Relaxed structures: P-6m2 TaN(11-20) on Pbam Y4C5(110)

7 cells of TaN(11-20) on 2 of Y4C5(110), with [1-10-2] along [001]; the film is strained by +2.3% and −4.7% in the plane and +0.9% along its normal. The learned potential PET-MAD placed the film on the substrate, for up to three pairs of terminations. DFT then relaxed up to 6 Å on each side of the interface, with the rest of the substrate held and the rest of the film rigid, and the same atoms of each slab alone.

The strained slab of P-6m2 TaN(11-20) alone (56 N and 56 Ta atoms), relaxed in r2SCAN+rVV10:
112
Lattice="7.3226 0 0 0 13.626 0 0 0 24" pbc="T T F"
Ta 6.701 0.989 6.89
Ta 4.609 2.936 6.89
Ta 2.517 4.882 6.89
Ta 0.425 6.829 6.89
Ta 5.655 8.775 6.89
Ta 3.563 10.722 6.89
Ta 1.471 12.668 6.89
N 4.688 0.85 6.955
N 2.596 2.796 6.955
N 0.504 4.743 6.955
N 5.734 6.689 6.955
N 3.642 8.636 6.955
N 1.55 10.583 6.955
N 6.78 12.529 6.955
N 0.992 0.767 8.281
Ta 3.082 1.104 8.277
N 6.222 2.713 8.281
Ta 0.99 3.051 8.277
N 4.13 4.66 8.281
Ta 6.22 4.997 8.277
N 2.038 6.607 8.281
Ta 4.128 6.944 8.277
N 7.268 8.553 8.281
Ta 2.036 8.89 8.277
N 5.176 10.5 8.281
Ta 7.267 10.837 8.277
N 3.084 12.446 8.281
Ta 5.174 12.784 8.277
N 4.624 0.76 9.783
Ta 6.736 1.091 9.777
N 2.532 2.706 9.783
Ta 4.644 3.038 9.777
N 0.44 4.653 9.783
Ta 2.552 4.984 9.777
N 5.67 6.599 9.783
Ta 0.46 6.931 9.777
N 3.578 8.546 9.783
Ta 5.69 8.878 9.777
N 1.486 10.493 9.783
Ta 3.598 10.824 9.777
N 6.716 12.439 9.783
Ta 1.506 12.771 9.777
N 0.97 0.763 11.258
Ta 3.071 1.088 11.252
N 6.201 2.71 11.258
Ta 0.978 3.035 11.252
N 4.108 4.656 11.258
Ta 6.209 4.981 11.252
N 2.016 6.603 11.258
Ta 4.117 6.928 11.252
N 7.247 8.55 11.258
Ta 2.025 8.875 11.252
N 5.154 10.496 11.258
Ta 7.255 10.821 11.252
N 3.062 12.443 11.258
Ta 5.163 12.768 11.252
N 4.634 0.765 12.734
Ta 6.731 1.088 12.742
N 2.542 2.711 12.734
Ta 4.639 3.035 12.742
N 0.45 4.658 12.734
Ta 2.547 4.982 12.742
N 5.68 6.604 12.734
Ta 0.455 6.928 12.742
N 3.588 8.551 12.734
Ta 5.685 8.875 12.742
N 1.496 10.498 12.734
Ta 3.593 10.821 12.742
N 6.727 12.444 12.734
Ta 1.501 12.768 12.742
N 0.965 0.756 14.193
Ta 3.072 1.081 14.204
N 6.195 2.703 14.193
Ta 0.98 3.027 14.204
N 4.103 4.649 14.193
Ta 6.21 4.974 14.204
N 2.011 6.596 14.193
Ta 4.118 6.92 14.204
N 7.241 8.542 14.193
Ta 2.026 8.867 14.204
N 5.149 10.489 14.193
Ta 7.256 10.813 14.204
N 3.057 12.436 14.193
Ta 5.164 12.76 14.204
N 4.635 0.74 15.703
Ta 6.739 1.099 15.728
N 2.543 2.686 15.703
Ta 4.647 3.046 15.728
N 0.451 4.633 15.703
Ta 2.555 4.992 15.728
N 5.681 6.58 15.703
Ta 0.463 6.939 15.728
N 3.589 8.526 15.703
Ta 5.693 8.886 15.728
N 1.497 10.473 15.703
Ta 3.601 10.832 15.728
N 6.727 12.419 15.703
Ta 1.509 12.779 15.728
N 1.014 0.819 17.035
N 6.244 2.765 17.035
N 4.152 4.712 17.035
N 2.06 6.659 17.035
N 7.291 8.605 17.035
N 5.198 10.552 17.035
N 3.106 12.498 17.035
Ta 3.024 0.974 17.086
Ta 0.932 2.921 17.086
Ta 6.162 4.867 17.086
Ta 4.07 6.814 17.086
Ta 1.978 8.76 17.086
Ta 7.209 10.707 17.086
Ta 5.116 12.653 17.086
